Relaxed structures from a DFT study of interstitial H near the interface of monoclinic ZrO2(001) on amorphous SiO2

They can include metastable forms and reference structures, such as a clean host or a free molecule. Learned potentials proposed many of the starting structures, and made any amorphous part.

A periodic cell (HO178Si39Zr50, charge -1), relaxed in r2SCAN:
268
Lattice="11.5549 0 0 0.1303 11.6515 0 0 0 26.6745" pbc="T T T"
O 10.604 1.863 0.108
O 0.556 4.133 0.055
O 2.899 8.721 0.092
O 8.021 8.918 0.106
O 3.483 11.425 0.06
O 1.182 6.813 0.198
O 6.223 4.206 0.297
O 2.792 2.305 0.489
O 9.748 5.363 0.54
O 0.595 9.397 0.498
O 7.507 0.275 0.627
Zr 5.733 11.499 0.692
O 5.475 7.073 0.788
Zr 3.543 6.833 1.002
Zr 10.084 9.092 0.998
Zr 7.832 4.532 1.241
Zr 0.804 2.263 1.254
Zr 9.196 0.8 1.414
Zr 4.782 3.227 1.397
Zr 0.145 5.643 1.604
Zr 2.435 10.195 1.56
Zr 6.873 8.047 1.683
O 1.21 0.333 1.786
O 8.387 2.721 1.812
O 3.654 4.924 1.753
O 5.924 9.816 1.893
O 10.745 7.435 2.027
O 5.513 1.469 2.368
O 10.205 10.788 2.414
O 7.808 6.219 2.477
O 0.916 3.823 2.564
O 3.319 8.452 2.583
O 8.693 8.738 2.738
O 10.906 1.765 2.765
O 6.347 4.05 2.829
O 1.747 6.336 2.809
O 3.911 11.068 2.773
O 3.556 2.879 3.236
O 8.198 0.575 3.303
O 10.418 5.177 3.252
O 1.254 9.829 3.277
O 5.938 7.657 3.515
Zr 0.213 0.018 3.7
Zr 7.204 2.33 3.726
Zr 2.65 4.661 3.741
Zr 9.576 7.044 3.756
Zr 4.887 9.444 3.779
Zr 4.006 1.076 4.05
Zr 8.74 10.399 4.128
Zr 10.944 3.396 4.193
Zr 6.382 5.742 4.198
Zr 1.793 8.019 4.156
O 1.955 0.788 4.434
O 8.931 3.072 4.529
O 4.367 5.441 4.486
O 6.715 10.123 4.484
O 11.33 7.612 4.6
O 5.905 1.343 5.059
O 1.316 3.683 5.13
O 10.627 10.662 5.076
O 8.287 5.995 5.154
O 3.673 8.337 5.184
O 11.251 1.495 5.38
O 6.662 3.822 5.401
O 2.093 6.142 5.437
O 9.041 8.469 5.408
O 4.418 10.829 5.373
O 3.615 2.084 5.921
O 1.37 9.078 5.938
O 10.576 4.431 6.005
O 8.342 11.401 5.969
O 6.001 6.659 6.079
Zr 1.607 1.759 6.343
Zr 8.537 4.072 6.42
Zr 3.961 6.417 6.424
Zr 10.939 8.702 6.402
Zr 6.329 11.061 6.355
Zr 9.96 0.451 6.771
Zr 5.364 2.785 6.759
Zr 0.771 5.128 6.83
Zr 7.758 7.412 6.842
Zr 3.133 9.747 6.788
O 6.784 9.213 7.138
O 2.171 11.554 7.09
O 9.024 2.252 7.159
O 4.394 4.581 7.159
O 11.419 6.935 7.283
O 6.229 1.063 7.706
O 10.954 10.374 7.699
O 1.645 3.401 7.752
O 8.648 5.699 7.842
O 4.024 8.035 7.805
O 0.112 1.301 8.006
O 7.046 3.66 8.013
O 4.82 10.598 7.979
O 2.47 5.975 8.083
O 9.428 8.259 8.089
O 1.999 9.376 8.546
O 8.894 0.102 8.604
O 4.27 2.467 8.565
O 11.263 4.79 8.69
O 6.703 7.119 8.712
Zr 7.923 1.893 9.041
Zr 3.355 4.262 9.036
Zr 5.707 8.886 9.005
Zr 1.085 11.213 8.951
Zr 10.297 6.573 9.159
Zr 4.73 0.626 9.342
Zr 0.183 2.943 9.422
Zr 9.454 9.922 9.415
Zr 7.182 5.263 9.5
Zr 2.51 7.623 9.496
O 2.71 0.229 9.733
O 9.718 2.629 9.762
O 7.458 9.592 9.796
O 5.093 5.026 9.884
O 0.526 7.179 9.982
O 6.599 0.746 10.32
O 11.351 10.2 10.284
O 2.066 3.198 10.366
O 4.424 7.814 10.448
O 7.205 3.475 10.542
O 0.435 1.002 10.63
O 9.029 5.509 10.584
O 5.176 10.292 10.586
O 2.805 5.657 10.713
O 9.764 8.024 10.805
O 4.354 1.622 11.123
O 2.11 8.919 11.173
O 9.044 11.027 11.22
O 11.347 3.855 11.348
Zr 9.197 3.473 11.55
Zr 2.343 1.207 11.595
O 6.725 6.213 11.615
Zr 4.725 5.949 11.701
Zr 7.107 10.555 11.675
Zr 6.259 2.19 11.846
Zr 0.129 8.316 11.771
Zr 10.833 11.6 11.942
Zr 3.873 9.53 11.966
Zr 1.554 4.589 12.085
Zr 8.457 7.111 12.376
O 3.056 11.227 12.423
O 7.596 8.829 12.465
O 5.065 3.887 12.564
O 1.443 6.965 12.705
O 11.066 9.867 12.81
O 2.59 2.889 12.929
O 7.287 0.607 13.026
O 9.736 1.602 12.974
O 4.014 7.773 13.093
O 7.666 3.072 13.235
O 10.522 6.95 13.177
O 5.5 10.578 13.177
O 0.711 0.611 13.256
O 9.404 4.761 13.385
O 3.286 5.442 13.355
Si 4.067 3.087 13.583
O 4.828 1.58 13.677
Si 2.73 6.933 13.674
Si 8.315 1.658 13.752
O 0.496 4.77 13.76
H 8.684 4.46 13.966
Si 10.722 5.575 14.059
Si 5.069 0.042 14.309
O 8.176 6.904 14.439
O 1.614 9.878 14.357
Si 0.851 11.347 14.569
O 3.967 3.534 15.097
O 3.945 11.138 15.136
O 2.327 7.449 15.171
O 10.895 11.076 15.153
O 8.239 1.651 15.391
O 6.138 0.232 15.503
Si 1.646 8.849 15.624
O 9.088 9.123 15.578
O 10.53 5.41 15.658
O 1.523 0.359 15.835
Si 8.335 7.688 15.824
O 0.097 8.707 16.068
Si 10.45 9.817 16.078
Si 6.912 1.371 16.326
Si 2.943 11.182 16.381
O 6.03 2.737 16.541
Si 4.63 3.58 16.547
O 6.886 7.915 16.492
O 2.506 9.649 16.76
O 4.781 5.156 16.876
O 9.146 6.948 17.062
Si 10.373 5.909 17.186
O 3.527 2.948 17.541
O 10.257 10.367 17.573
O 3.451 0.285 17.65
O 0.196 6.607 17.665
O 4.67 7.729 17.719
O 7.228 0.76 17.794
Si 6.178 8.351 17.86
Si 4.256 6.18 18.019
O 6.398 9.942 17.986
O 10.122 4.744 18.326
O 2.674 6.067 18.266
Si 3.103 1.673 18.418
O 1.526 1.688 18.75
Si 7.088 11.157 18.808
Si 1.234 6.43 18.883
Si 10.135 10.689 19.136
O 5.048 5.696 19.343
O 6.744 7.717 19.259
O 10.818 0.396 19.468
O 8.54 10.799 19.469
O 4.016 1.742 19.735
O 1.328 7.8 19.715
Si 10.823 4.417 19.785
O 0.665 5.247 19.836
Si 0.392 1.471 19.89
O 11.153 2.863 20.039
O 10.849 9.506 19.992
O 5.995 11.474 19.959
Si 6.223 6.462 20.136
O 7.466 5.477 20.394
O 1.843 10.222 20.509
Si 0.738 9.024 20.563
Si 4.85 0.803 20.743
O 9.877 4.853 21.029
O 1.177 0.997 21.251
O 3.692 0.015 21.603
O 5.854 1.756 21.566
Si 8.399 5.024 21.635
O 5.553 6.867 21.567
Si 2.219 11.341 21.639
O 5.284 4.253 22.062
O 0.558 8.592 22.117
O 7.798 3.606 22.213
Si 6.284 3.034 22.436
Si 5.101 5.754 22.659
O 8.364 6.206 22.767
O 1.748 10.71 23.078
O 3.603 5.884 23.187
Si 0.769 9.441 23.48
O 6.071 5.893 23.948
O 6.083 2.508 23.96
O 10.895 9.936 24.022
Si 7.475 6.655 24.071
O 7.219 8.228 24.309
O 10.208 0.723 24.402
O 1.723 4.741 24.412
O 11.362 3.007 24.478
O 8.384 10.486 24.547
O 3.554 1.462 24.635
Si 3.24 5.221 24.635
O 1.358 8.495 24.648
O 10.798 5.527 24.816
Si 9.904 10.875 24.87
Si 4.827 2.462 24.962
O 4.163 3.928 24.989
Si 0.348 4.396 25.125
Si 11.2 1.628 25.265
Si 7.371 9.489 25.347
O 8.234 6.075 25.384
O 1.139 1.046 25.684
O 3.471 6.261 25.791
Si 9.787 6.265 25.841
O 6.035 10.279 25.759
Si 2.768 1.099 26.016
O 10.228 7.781 26.054
Si 1.398 8.3 26.252
O 5.263 1.864 26.417
O 10.058 10.866 26.485

A periodic cell (HO178Si39Zr50, net moment 1 μB), relaxed in r2SCAN:
268
Lattice="11.5549 0 0 0.1303 11.6515 0 0 0 26.6745" pbc="T T T"
O 0.554 4.132 0.025
O 3.466 11.42 0.043
O 10.583 1.874 0.08
O 2.895 8.716 0.064
O 8.018 8.932 0.098
O 1.185 6.806 0.18
O 6.193 4.199 0.284
O 2.782 2.301 0.473
O 9.746 5.349 0.537
O 0.59 9.39 0.471
O 7.494 0.286 0.597
O 5.485 7.077 0.745
Zr 5.724 11.5 0.657
Zr 3.555 6.83 0.946
Zr 10.079 9.092 0.97
Zr 0.787 2.263 1.218
Zr 7.812 4.535 1.211
Zr 9.183 0.804 1.38
Zr 4.756 3.22 1.37
Zr 2.426 10.19 1.527
Zr 0.139 5.641 1.573
O 3.645 4.934 1.741
Zr 6.87 8.052 1.659
O 1.195 0.329 1.761
O 8.37 2.727 1.795
O 5.917 9.818 1.88
O 10.737 7.434 2.007
O 5.497 1.472 2.351
O 10.19 10.792 2.391
O 0.903 3.822 2.538
O 7.798 6.22 2.454
O 3.309 8.449 2.555
O 10.892 1.766 2.737
O 8.686 8.737 2.728
O 6.336 4.055 2.82
O 1.724 6.334 2.8
O 3.895 11.065 2.758
O 3.537 2.878 3.217
O 10.409 5.181 3.237
O 8.175 0.572 3.272
O 1.243 9.828 3.252
O 5.917 7.647 3.489
Zr 0.207 0.016 3.659
Zr 7.188 2.328 3.701
Zr 2.636 4.663 3.71
Zr 9.571 7.043 3.729
Zr 4.873 9.439 3.75
Zr 3.994 1.075 4.019
Zr 1.783 8.017 4.12
Zr 8.729 10.405 4.092
Zr 10.925 3.398 4.154
Zr 6.368 5.744 4.17
O 1.942 0.794 4.413
O 8.914 3.067 4.516
O 4.358 5.422 4.489
O 6.707 10.107 4.477
O 11.317 7.629 4.574
O 5.884 1.344 5.042
O 10.61 10.668 5.043
O 1.296 3.681 5.11
O 8.27 5.994 5.128
O 3.658 8.332 5.161
O 11.235 1.499 5.349
O 6.647 3.822 5.409
O 2.078 6.133 5.416
O 9.033 8.463 5.418
O 4.41 10.826 5.354
O 3.598 2.096 5.909
O 1.357 9.073 5.917
O 8.328 11.431 5.931
O 10.558 4.425 5.978
O 5.995 6.664 6.07
Zr 1.589 1.766 6.31
Zr 6.321 11.057 6.324
Zr 8.526 4.107 6.386
Zr 3.95 6.402 6.398
Zr 10.938 8.688 6.381
Zr 9.961 0.455 6.702
Zr 5.329 2.786 6.739
Zr 0.762 5.112 6.793
Zr 7.747 7.412 6.823
Zr 3.121 9.745 6.753
O 6.784 9.215 7.138
O 2.153 11.559 7.056
O 9.025 2.285 7.169
O 4.396 4.583 7.186
O 11.358 6.895 7.227
O 6.228 1.077 7.689
O 1.627 3.391 7.746
O 10.923 10.394 7.651
O 8.607 5.713 7.808
O 4.02 8.03 7.78
O 0.082 1.301 7.976
O 7.035 3.667 8.042
O 2.452 5.96 8.041
O 4.815 10.61 7.963
O 9.423 8.255 8.141
O 8.849 0.123 8.531
O 1.998 9.398 8.504
O 4.27 2.459 8.583
O 11.215 4.755 8.668
O 6.678 7.099 8.736
Zr 1.094 11.211 8.898
Zr 7.925 1.931 8.956
Zr 3.306 4.251 9.05
Zr 5.691 8.897 9.001
Zr 10.291 6.55 9.136
Zr 4.736 0.616 9.332
Zr 9.402 9.998 9.331
Zr 0.139 2.918 9.409
Zr 2.539 7.605 9.436
Zr 7.061 5.258 9.503
O 2.719 0.247 9.695
O 0.495 7.289 9.828
O 7.45 9.612 9.759
O 9.674 2.487 9.916
O 5.052 4.95 9.93
O 11.309 10.18 10.222
O 6.637 0.855 10.311
O 2.009 3.172 10.366
O 4.428 7.857 10.434
O 8.955 5.408 10.455
O 0.44 0.964 10.588
O 7.344 3.32 10.595
O 5.2 10.339 10.569
O 2.655 5.778 10.664
O 9.817 7.769 11.023
O 4.355 1.619 11.146
O 2.13 8.918 11.107
O 9.021 11.004 11.171
O 11.31 3.879 11.3
Zr 2.32 1.164 11.583
Zr 9.274 3.698 11.618
O 6.712 6.078 11.639
Zr 0.184 8.444 11.613
Zr 7.103 10.55 11.668
Zr 4.567 5.891 11.77
Zr 6.172 2.229 11.895
Zr 10.806 11.612 11.897
Zr 3.903 9.486 11.952
Zr 1.571 4.539 12.104
Zr 8.355 7.01 12.399
O 7.463 8.764 12.355
O 3.032 11.166 12.376
O 5.031 3.819 12.742
O 9.648 1.557 12.762
O 1.107 7.025 12.816
O 11.014 9.864 12.763
O 2.564 2.804 12.92
O 7.24 0.746 12.974
O 7.759 3.162 13.115
O 9.678 5.171 13.13
O 3.78 7.769 13.094
O 0.697 0.612 13.203
O 5.5 10.545 13.162
O 3.071 5.477 13.376
O 4.753 1.492 13.734
Si 8.356 1.776 13.746
Si 3.987 2.976 13.673
Si 2.482 6.962 13.702
O 0.566 4.501 13.831
Si 5.154 11.602 14.332
Si 10.63 4.626 14.365
O 8.511 7.184 14.417
O 1.526 9.885 14.373
Si 0.833 11.382 14.544
O 9.965 3.155 14.719
O 3.9 10.997 15.117
O 10.859 11.189 15.11
O 3.784 3.437 15.168
O 2.163 7.462 15.218
O 8.132 1.58 15.358
O 6.092 0.114 15.517
H 10.193 2.772 15.57
Si 1.531 8.884 15.669
O 1.538 0.4 15.784
O 10.668 5.338 15.804
O 9.007 9.362 15.833
Si 8.473 7.813 15.887
O 11.542 8.827 16.138
Si 10.431 10.024 16.168
Si 6.834 1.29 16.316
Si 2.914 11.17 16.37
O 5.922 2.64 16.502
O 6.972 7.817 16.486
Si 4.548 3.525 16.575
O 4.755 5.106 16.829
O 2.414 9.673 16.794
O 9.31 7.04 17.072
Si 10.491 5.961 17.269
O 3.475 0.299 17.59
O 3.49 2.958 17.65
O 10.418 10.727 17.61
O 0.321 6.664 17.715
O 4.745 7.676 17.702
O 7.198 0.722 17.788
Si 6.255 8.288 17.847
Si 4.327 6.131 18.015
O 6.467 9.88 17.972
O 2.764 6.047 18.36
Si 3.107 1.624 18.459
O 10.206 4.847 18.454
O 1.536 1.569 18.814
Si 7.115 11.108 18.808
Si 1.341 6.497 18.952
O 6.827 7.668 19.248
Si 10.192 10.798 19.199
O 5.192 5.607 19.278
O 8.582 10.793 19.459
O 10.792 0.484 19.742
O 1.478 7.902 19.718
O 4.048 1.649 19.753
Si 10.922 4.505 19.9
O 10.931 9.54 19.916
Si 0.454 1.513 20.026
O 0.73 5.384 19.961
O 6.024 11.393 19.972
O 11.316 2.959 20.105
Si 6.31 6.407 20.118
O 7.561 5.451 20.427
Si 0.81 9.099 20.545
O 1.882 10.326 20.541
Si 4.914 0.75 20.767
O 9.958 4.859 21.154
O 1.281 1.079 21.375
O 5.948 1.727 21.529
O 5.579 6.815 21.52
O 3.773 0.008 21.69
Si 8.456 5.012 21.698
Si 2.288 11.387 21.716
O 5.317 4.212 22.038
O 0.581 8.648 22.088
O 7.839 3.595 22.265
Si 6.325 3.004 22.427
Si 5.116 5.716 22.62
O 8.381 6.201 22.82
O 3.61 5.846 23.133
O 1.792 10.718 23.13
Si 0.787 9.454 23.473
O 6.072 2.471 23.942
O 6.056 5.874 23.931
O 10.912 9.943 24.021
Si 7.453 6.639 24.092
O 7.197 8.213 24.322
O 10.191 0.727 24.379
O 11.355 3.009 24.447
O 1.706 4.76 24.38
O 8.385 10.471 24.525
O 3.533 1.447 24.613
Si 3.234 5.209 24.587
O 1.349 8.468 24.623
O 10.768 5.519 24.802
Si 9.902 10.875 24.849
Si 4.81 2.445 24.932
O 4.144 3.91 24.959
Si 0.336 4.399 25.094
Si 11.183 1.634 25.237
Si 7.367 9.487 25.331
O 8.195 6.063 25.426
O 1.12 1.058 25.68
O 3.475 6.251 25.747
O 6.03 10.279 25.741
Si 9.765 6.251 25.836
Si 2.752 1.094 25.997
O 10.209 7.768 26.044
Si 1.394 8.29 26.225
O 5.241 1.853 26.395
O 10.05 10.872 26.467

A periodic cell (HO178Si39Zr50, charge -1), relaxed in r2SCAN:
268
Lattice="11.5549 0 0 0.1303 11.6515 0 0 0 26.6745" pbc="T T T"
O 0.561 4.13 0.043
O 10.61 1.857 0.094
O 2.902 8.722 0.076
O 8.025 8.922 0.103
O 3.491 11.427 0.053
O 1.19 6.811 0.195
O 6.221 4.211 0.303
O 2.799 2.305 0.482
O 9.746 5.354 0.534
O 0.598 9.389 0.483
O 7.511 0.279 0.607
Zr 5.737 11.499 0.676
O 5.485 7.081 0.76
Zr 3.557 6.834 0.98
Zr 10.088 9.085 0.986
Zr 0.808 2.256 1.24
Zr 7.835 4.529 1.24
Zr 9.199 0.794 1.397
Zr 4.776 3.224 1.387
Zr 2.433 10.187 1.545
Zr 0.145 5.638 1.591
Zr 6.875 8.049 1.673
O 1.211 0.325 1.777
O 8.39 2.715 1.81
O 3.66 4.934 1.755
O 5.924 9.816 1.888
O 10.748 7.43 2.026
O 5.505 1.463 2.351
O 10.204 10.782 2.405
O 7.803 6.216 2.471
O 0.912 3.816 2.552
O 3.312 8.442 2.57
O 8.694 8.729 2.734
O 10.907 1.756 2.754
O 6.349 4.04 2.837
O 1.731 6.323 2.82
O 3.903 11.055 2.768
O 3.542 2.87 3.217
O 10.403 5.163 3.233
O 8.189 0.561 3.282
O 1.248 9.818 3.266
O 5.92 7.641 3.499
Zr 0.213 0.009 3.688
Zr 7.207 2.317 3.718
Zr 2.644 4.653 3.737
Zr 9.575 7.033 3.748
Zr 4.877 9.433 3.77
Zr 3.999 1.069 4.028
Zr 1.785 8.009 4.149
Zr 8.738 10.393 4.113
Zr 10.939 3.39 4.176
Zr 6.371 5.737 4.193
O 1.949 0.778 4.427
O 8.929 3.048 4.537
O 4.363 5.411 4.502
O 6.713 10.103 4.476
O 11.325 7.59 4.607
O 5.891 1.338 5.033
O 1.302 3.674 5.12
O 8.276 5.985 5.144
O 10.622 10.65 5.069
O 3.661 8.327 5.177
O 11.245 1.483 5.373
O 6.668 3.815 5.422
O 2.091 6.127 5.447
O 9.037 8.453 5.412
O 4.414 10.816 5.366
O 3.603 2.094 5.896
O 1.36 9.067 5.934
O 8.336 11.415 5.941
O 10.565 4.445 5.975
O 5.994 6.657 6.075
Zr 1.597 1.745 6.337
Zr 6.326 11.041 6.338
Zr 8.541 4.083 6.413
Zr 3.952 6.402 6.434
Zr 10.935 8.679 6.408
Zr 5.342 2.772 6.735
Zr 9.968 0.419 6.754
Zr 0.765 5.106 6.83
Zr 7.753 7.399 6.838
Zr 3.118 9.734 6.785
O 6.77 9.191 7.13
O 2.16 11.542 7.081
O 9.058 2.264 7.187
O 4.412 4.581 7.189
O 11.427 6.923 7.304
O 6.226 1.063 7.659
O 1.632 3.384 7.741
O 10.945 10.36 7.694
O 8.626 5.698 7.824
O 4.011 8.024 7.802
O 0.092 1.282 8.002
O 4.816 10.591 7.965
O 7.068 3.639 8.06
O 2.463 5.946 8.102
O 9.425 8.252 8.098
O 4.249 2.437 8.526
O 8.857 0.074 8.558
O 11.191 4.731 8.648
O 1.987 9.364 8.551
O 6.685 7.075 8.73
Zr 7.955 1.892 8.986
Zr 3.338 4.237 9.048
Zr 5.686 8.868 8.997
Zr 1.08 11.206 8.96
Zr 10.293 6.564 9.168
Zr 4.716 0.616 9.314
Zr 0.131 2.921 9.429
Zr 9.439 9.921 9.424
Zr 7.144 5.241 9.527
Zr 2.493 7.619 9.534
O 2.702 0.237 9.706
O 7.447 9.579 9.757
O 5.121 4.887 9.938
O 9.7 2.396 9.963
O 0.526 7.107 10.023
O 6.602 0.883 10.242
O 1.992 3.212 10.346
O 11.311 10.229 10.289
O 4.434 7.807 10.442
O 9.003 5.463 10.501
O 0.445 0.99 10.633
O 7.41 3.336 10.646
O 5.168 10.303 10.565
O 2.849 5.64 10.726
O 9.776 7.99 10.803
O 4.294 1.696 11.051
O 2.09 8.877 11.194
O 8.984 11.099 11.248
O 11.294 3.949 11.278
Zr 2.325 1.202 11.606
O 6.72 6.147 11.599
Zr 9.267 3.553 11.717
Zr 4.72 5.916 11.75
Zr 7.051 10.455 11.662
Zr 0.113 8.299 11.818
Zr 6.107 2.187 11.881
Zr 3.906 9.495 12.007
Zr 10.809 11.626 11.954
Zr 1.514 4.623 12.098
Zr 8.478 7.035 12.441
O 7.613 8.763 12.43
O 3.12 11.226 12.359
O 5.032 3.899 12.628
O 1.447 6.916 12.727
O 6.562 0.468 12.829
O 11.068 9.895 12.808
O 2.524 2.929 12.898
O 9.97 1.858 12.963
O 4.025 7.657 13.05
O 7.733 2.698 13.13
O 0.778 0.582 13.198
O 9.325 4.898 13.214
O 10.543 7.022 13.232
O 5.437 10.242 13.254
O 3.246 5.377 13.401
O 4.694 1.63 13.636
Si 3.971 3.118 13.635
O 0.398 4.743 13.712
Si 2.732 6.887 13.7
H 8.622 0.162 13.964
Si 8.661 1.632 13.979
Si 10.602 5.544 14.01
Si 5.348 0.068 14.098
O 1.727 9.861 14.303
O 8.204 6.991 14.471
Si 1.004 11.35 14.531
O 4.263 11.249 15.123
O 3.838 3.518 15.158
O 2.405 7.462 15.186
O 11.076 11.114 15.188
O 6.41 0.422 15.318
O 8.401 2.011 15.573
O 10.451 5.346 15.615
Si 1.809 8.906 15.635
O 9.268 9.141 15.593
O 1.756 0.405 15.702
Si 8.434 7.753 15.855
Si 10.603 9.867 16.123
O 0.291 8.808 16.185
Si 6.995 1.539 16.306
Si 3.198 11.27 16.282
O 6.004 2.831 16.515
O 6.998 8.024 16.527
Si 4.596 3.641 16.56
O 2.748 9.734 16.672
O 4.75 5.234 16.808
Si 10.394 5.864 17.139
O 9.224 6.974 17.077
O 0.268 6.51 17.543
O 3.573 0.393 17.607
O 3.548 3.06 17.642
O 10.327 10.448 17.591
O 4.729 7.791 17.679
O 7.194 0.869 17.779
Si 6.22 8.438 17.858
Si 4.294 6.252 17.983
O 6.389 10.035 17.959
O 10.143 4.742 18.324
O 2.724 6.166 18.297
Si 3.137 1.719 18.427
O 1.552 1.661 18.73
Si 1.239 6.471 18.825
Si 7.079 11.253 18.772
Si 10.134 10.773 19.146
O 5.123 5.742 19.277
O 6.757 7.815 19.277
O 8.534 10.89 19.425
O 10.811 0.474 19.502
O 1.23 7.878 19.603
O 3.991 1.767 19.786
Si 10.858 4.455 19.78
O 0.676 5.324 19.824
Si 0.433 1.505 19.894
O 10.808 9.593 20.041
O 6 11.524 19.95
O 11.245 2.921 20.058
Si 6.253 6.524 20.113
O 7.5 5.549 20.386
Si 0.705 9.064 20.537
O 1.837 10.239 20.498
Si 4.849 0.819 20.757
O 9.898 4.871 21.024
O 1.212 1.017 21.256
O 5.544 6.887 21.541
O 5.854 1.761 21.595
Si 8.418 5.054 21.618
Si 2.231 11.345 21.634
O 3.839 11.649 21.615
O 5.286 4.267 22.036
O 0.569 8.586 22.088
O 7.8 3.637 22.186
Si 6.292 3.058 22.426
Si 5.103 5.769 22.628
O 8.386 6.22 22.771
O 1.748 10.704 23.07
O 3.607 5.889 23.169
Si 0.774 9.428 23.456
O 6.073 5.902 23.919
O 6.102 2.555 23.963
O 10.899 9.917 24.011
Si 7.479 6.656 24.061
O 7.225 8.229 24.308
O 10.226 0.712 24.389
O 1.723 4.752 24.399
O 11.371 3.003 24.465
O 8.391 10.488 24.541
O 3.569 1.468 24.625
Si 3.242 5.228 24.615
O 1.358 8.48 24.63
O 10.793 5.519 24.809
Si 9.916 10.865 24.856
Si 4.838 2.477 24.951
O 4.157 3.935 24.989
Si 0.351 4.393 25.112
Si 11.211 1.623 25.251
Si 7.378 9.49 25.339
O 8.226 6.071 25.383
O 1.152 1.05 25.68
O 3.472 6.269 25.773
Si 9.781 6.254 25.833
O 6.04 10.278 25.751
Si 2.782 1.102 26.004
O 10.227 7.768 26.052
Si 1.403 8.293 26.234
O 5.269 1.87 26.407
O 10.066 10.859 26.474
